Relaxed structures from a DFT study of atomic F adsorbed on amorphous Si2N2O with 1.7 NH2, 3.4 OH and 3.4 NH per nm²

They can include metastable forms and reference structures, such as a clean host or a free molecule. Learned potentials proposed many of the starting structures, and made any amorphous part.

A slab (FH24N38O18Si35, net moment 1 μB), relaxed in r2SCAN+rVV10 with the first 43 atoms held:
116
Lattice="10.922 0 0 0.0679 10.7905 0 0 0 29" pbc="T T F"
H 0.708 9.594 5
H 10.115 7.177 5.79
N 0.896 10.101 5.853
H 7.609 5.787 5.981
H 4.85 7.588 6.139
H 3.106 3.447 6.18
H 0.412 4.178 6.151
H 6.426 8.573 6.28
H 3.903 5.499 6.486
H 7.761 3.693 6.649
O 9.733 1.228 6.785
H 4.053 0.94 6.923
N 7.094 8.241 6.956
Si 10.594 10.637 6.956
N 2.712 3.195 7.079
Si 4.576 6.609 7.206
Si 7.427 6.565 7.23
Si 10.137 7.73 7.165
N 9.49 9.339 7.226
N 7.232 0.273 7.261
Si 1.631 9.395 7.302
H 3.095 9.39 7.338
N 7.762 3.068 7.436
Si 1.142 3.917 7.402
H 6.286 0.528 7.525
Si 8.35 1.5 7.583
N 0.922 7.84 7.628
Si 3.59 1.934 7.909
Si 7.85 9.495 7.861
N 6.018 6.035 8.082
N 8.939 6.819 8.06
N 0.775 10.541 8.269
N 3.588 7.161 8.469
O 0.424 2.97 8.571
N 1.164 5.246 8.554
Si 1.85 6.815 8.665
O 4.874 2.335 8.835
O 2.588 1.441 9.069
Si 8.107 3.356 9.133
N 8.503 1.684 9.304
N 9.365 4.446 9.44
Si 9.002 6.091 9.548
Si 0.161 4.258 9.594
Si 1.459 0.437 9.605
N 7.648 9.647 9.61
Si 6.161 5.464 9.732
N 6.684 3.826 9.948
Si 7.761 0.53 10.243
Si 3.834 7.176 10.191
Si 5.566 2.568 10.287
O 10.341 6.645 10.262
O 2.44 10.025 10.266
N 7.526 6.277 10.422
N 2.104 7.253 10.35
O 4.788 5.88 10.495
N 0.426 1.036 10.878
N 6.262 1.108 10.935
O 4.401 8.365 11.148
Si 1.788 8.776 11.068
N 0.117 9.104 11.079
O 4.621 3.338 11.34
N 0.476 4.015 11.296
Si 7.951 9.211 11.328
N 8.792 10.729 11.523
Si 10.388 7.639 11.558
Si 10.455 10.612 11.675
Si 0.837 2.402 11.858
N 8.788 7.9 12.003
Si 7.988 6.36 12.088
N 2.445 2.23 12.319
Si 5.907 0.237 12.432
N 6.624 9.401 12.414
Si 3.677 3.362 12.627
Si 10.88 5.094 12.642
N 9.147 5.17 12.574
Si 3.987 9.007 12.648
N 0.39 6.778 12.703
N 2.313 8.703 12.713
N 4.296 10.717 12.729
O 3.229 4.828 13.13
O 10.893 2.155 13.246
N 6.807 6.533 13.284
O 10.691 10.475 13.304
Si 3.206 1.121 13.423
O 6.584 1.113 13.646
Si 6.448 8.223 13.712
Si 1.395 7.707 13.79
N 4.289 2.405 13.939
O 6.519 3.847 13.972
N 4.778 8.301 13.974
N 0.67 4.583 14.11
Si 0.293 0.884 14.225
Si 5.932 2.385 14.426
H 4.284 7.55 14.45
N 1.972 0.659 14.511
H 0.382 3.689 14.475
Si 2.291 5.037 14.487
Si 6.758 5.35 14.533
H 10.78 9.109 14.521
N 2.371 6.708 14.785
O 0.509 8.504 14.903
O 7.383 8.597 14.993
H 9.015 5.449 15.209
H 2.234 10.727 15.196
H 7.824 7.838 15.406
H 3.323 3.391 15.497
F 5.498 5.682 15.458
H 9.502 0.948 15.643
O 10.463 0.992 15.649
N 8.085 5.606 15.581
O 2.805 4.17 15.755
H 2.272 6.954 15.764
N 6.283 2.148 16.072
H 6.279 1.206 16.432
H 8.031 5.219 16.513
H 5.956 2.798 16.77

A slab (FH24N38O18Si35, net moment 1 μB), relaxed in r2SCAN+rVV10 with the first 43 atoms held:
116
Lattice="10.922 0 0 0.0679 10.7905 0 0 0 29" pbc="T T F"
H 0.708 9.594 5
H 10.115 7.177 5.79
N 0.896 10.101 5.853
H 7.609 5.787 5.981
H 4.85 7.588 6.139
H 3.106 3.447 6.18
H 0.412 4.178 6.151
H 6.426 8.573 6.28
H 3.903 5.499 6.486
H 7.761 3.693 6.649
O 9.733 1.228 6.785
H 4.053 0.94 6.923
N 7.094 8.241 6.956
Si 10.594 10.637 6.956
N 2.712 3.195 7.079
Si 4.576 6.609 7.206
Si 7.427 6.565 7.23
Si 10.137 7.73 7.165
N 9.49 9.339 7.226
N 7.232 0.273 7.261
Si 1.631 9.395 7.302
H 3.095 9.39 7.338
N 7.762 3.068 7.436
Si 1.142 3.917 7.402
H 6.286 0.528 7.525
Si 8.35 1.5 7.583
N 0.922 7.84 7.628
Si 3.59 1.934 7.909
Si 7.85 9.495 7.861
N 6.018 6.035 8.082
N 8.939 6.819 8.06
N 0.775 10.541 8.269
N 3.588 7.161 8.469
O 0.424 2.97 8.571
N 1.164 5.246 8.554
Si 1.85 6.815 8.665
O 4.874 2.335 8.835
O 2.588 1.441 9.069
Si 8.107 3.356 9.133
N 8.503 1.684 9.304
N 9.365 4.446 9.44
Si 9.002 6.091 9.548
Si 0.161 4.258 9.594
Si 1.464 0.426 9.614
N 7.677 9.653 9.592
Si 6.173 5.486 9.737
N 6.692 3.85 9.944
Si 3.836 7.159 10.181
Si 7.761 0.544 10.269
Si 5.564 2.607 10.275
O 10.307 6.647 10.311
N 2.108 7.248 10.349
O 2.437 10.014 10.28
N 7.528 6.323 10.427
O 4.79 5.87 10.491
N 0.435 1.022 10.895
N 6.258 1.159 10.934
O 4.438 8.354 11.107
Si 1.823 8.759 11.109
N 0.143 9.091 11.166
O 4.596 3.374 11.302
N 0.475 4.008 11.298
Si 7.961 9.167 11.266
N 8.793 10.685 11.536
Si 10.396 7.626 11.617
Si 10.469 10.609 11.719
Si 0.861 2.406 11.857
Si 7.98 6.362 12.107
N 8.781 7.903 12.073
N 6.502 9.371 12.13
N 2.473 2.198 12.332
Si 5.862 0.197 12.355
Si 3.715 3.327 12.629
Si 10.805 5.039 12.69
N 9.056 5.083 12.688
N 0.382 6.715 12.714
N 2.393 8.608 12.729
Si 4.105 8.876 12.672
N 4.292 10.615 12.749
O 10.901 2.158 13.234
O 3.234 4.768 13.17
Si 3.24 1.068 13.409
N 6.906 6.117 13.393
O 10.673 10.504 13.362
O 6.617 0.822 13.662
O 6.888 3.449 13.78
Si 1.414 7.637 13.78
N 4.412 2.326 13.864
Si 7.867 4.734 13.928
N 4.74 7.957 13.942
N 0.657 4.522 14.128
Si 0.322 0.927 14.248
H 8.062 8.54 14.289
Si 6.06 2.183 14.362
Si 6.215 7.296 14.431
H 3.979 7.403 14.361
H 10.916 9.174 14.442
N 2.001 0.655 14.515
Si 2.272 4.958 14.505
H 0.269 3.74 14.629
N 2.342 6.63 14.819
O 7.312 8.416 14.879
O 0.541 8.491 14.862
H 2.243 10.712 15.195
H 3.318 3.312 15.535
N 8.579 4.648 15.451
O 10.532 1.089 15.686
H 9.574 1.181 15.71
O 2.809 4.099 15.773
H 9.265 5.321 15.755
F 5.843 6.481 15.756
H 2.21 6.882 15.792
N 6.345 2.021 16.035
H 8.108 4.199 16.22
H 6.316 1.088 16.42
H 5.942 2.679 16.686
